Relaxed surfaces of SbSn2As3 (Imm2)

Miller indices refer to the conventional cell with roughly a = 4.0 Å, b = 12.0 Å, c = 6.1 Å. A slab's termination, or an adsorbate's site, needn't be the most stable one. Unless it was free, the lattice is the bulk crystal's, which may come from another functional.

A (130) slab (15 As, 5 Sb and 10 Sn atoms), relaxed in r2SCAN+rVV10:
30
Lattice="6.1039 0 0 -3.0519 8.511 0 0 0 25.6669" pbc="T T F"
As 2.726 0.019 7.216
As -0.315 2.828 7.179
Sb 0.01 5.707 7.238
As 2.636 5.694 7.205
Sn 0.018 0.016 7.275
Sn 3.063 2.843 7.256
Sn 3.039 0.019 9.943
Sb -0.033 2.826 9.903
As 2.656 2.853 9.994
As -0.367 5.703 9.966
Sn 3.027 5.681 9.965
As 2.693 8.488 9.986
As 2.636 0 12.833
Sb 6.082 0 12.833
Sn 3.054 2.853 12.831
Sn 0.002 5.657 12.836
As 2.702 5.656 12.786
As -0.35 2.855 12.881
As 5.745 0.023 15.681
Sn -0.025 2.83 15.702
As 2.685 2.808 15.7
As -0.396 5.658 15.673
Sn -0.013 8.492 15.724
Sb 3.019 5.685 15.764
Sb 3.062 2.804 18.429
Sn 0.011 5.668 18.411
Sn -3.034 8.495 18.392
As -0.416 2.817 18.462
As 2.737 5.683 18.488
As -0.326 8.492 18.451

A (011) slab (9 As, 3 Sb and 6 Sn atoms), relaxed in r2SCAN+rVV10 with the first 8 atoms held:
18
Lattice="4.0294 0 0 2.0147 6.7246 0 0 0 29.3835" pbc="T T F"
As 2.015 4.418 11.365
Sb 4.029 2.764 12.579
As 2.015 0.809 13.204
Sn 2.015 5.941 14.396
As 4.029 3.974 14.956
Sn 2.015 2.366 16.217
As 4.029 0.464 16.804
Sb 4.029 5.534 18.018
Sb 4.029 0.238 7.305
As 4.029 5.343 8.034
Sn 2.015 3.156 8.966
As 4.029 1.383 9.701
Sn 4.029 6.258 10.721
As 2.015 3.548 18.693
Sn 4.029 1.834 19.932
As 4.029 6.677 20.412
Sn 2.015 4.567 21.332
As 4.029 3.088 22.298

A (001) slab (15 As, 5 Sb and 10 Sn atoms), relaxed in r2SCAN+rVV10 with the first 6 atoms held:
30
Lattice="4.0294 0 0 0 11.9843 0 0 0 26.8815" pbc="T T F"
As 0 0 13.244
As 0 3.967 13.298
As 0 8.017 13.298
Sn 2.015 2.006 13.638
Sb 2.015 5.992 13.629
Sn 2.015 9.978 13.638
As 0 0 7.493
As 0 3.958 7.638
As 0 8.026 7.638
Sb 2.015 5.992 7.742
Sn 2.015 1.971 7.824
Sn 2.015 10.014 7.824
Sb 0 0 10.435
Sn 0 3.981 10.445
Sn 0 8.003 10.445
As 2.015 5.992 10.455
As 2.015 2.005 10.561
As 2.015 9.979 10.561
As 2.015 2.018 16.409
As 2.015 9.966 16.409
Sb 0 0 16.502
Sn 0 4 16.493
As 2.015 5.992 16.468
Sn 0 7.984 16.493
As 0 0 19.249
Sn 2.015 2.024 19.164
Sn 2.015 9.961 19.164
As 0 3.99 19.303
Sb 2.015 5.992 19.253
As 0 7.994 19.303

A (101) slab (15 As, 5 Sb and 10 Sn atoms), relaxed in r2SCAN+rVV10 with the first 12 atoms held:
30
Lattice="7.0199 0 0 -3.2098 6.2431 0 0 0 29.2302" pbc="T T F"
As 0.003 0.005 11.972
As 3.613 2.033 12.002
As 0.156 4.143 12.002
Sn 5.718 1.717 13.87
Sb 2.319 3.8 13.865
Sn -1.088 5.87 13.87
As 1.159 1.899 15.335
As 4.769 3.928 15.365
As 1.312 6.037 15.365
Sn 3.279 1.521 17.233
Sn -0.146 3.611 17.233
Sb 3.475 5.694 17.228
Sn 3.69 2.226 6.978
Sn 0.293 4.299 6.978
Sb 0.077 0.126 7.102
As 2.455 0.211 8.433
As -0.935 2.28 8.433
As 2.688 4.404 8.461
Sb 1.169 1.916 10.543
Sn 4.772 3.982 10.502
Sn 1.36 6.065 10.502
As 5.628 1.688 18.645
As 2.291 3.754 18.623
As -1.072 5.777 18.645
Sb 0.738 1.209 20.764
Sn 4.342 3.227 20.802
Sn 0.884 5.337 20.802
As 3.318 5.436 22.022
As 3.063 1.233 22.103
As -0.304 3.287 22.103
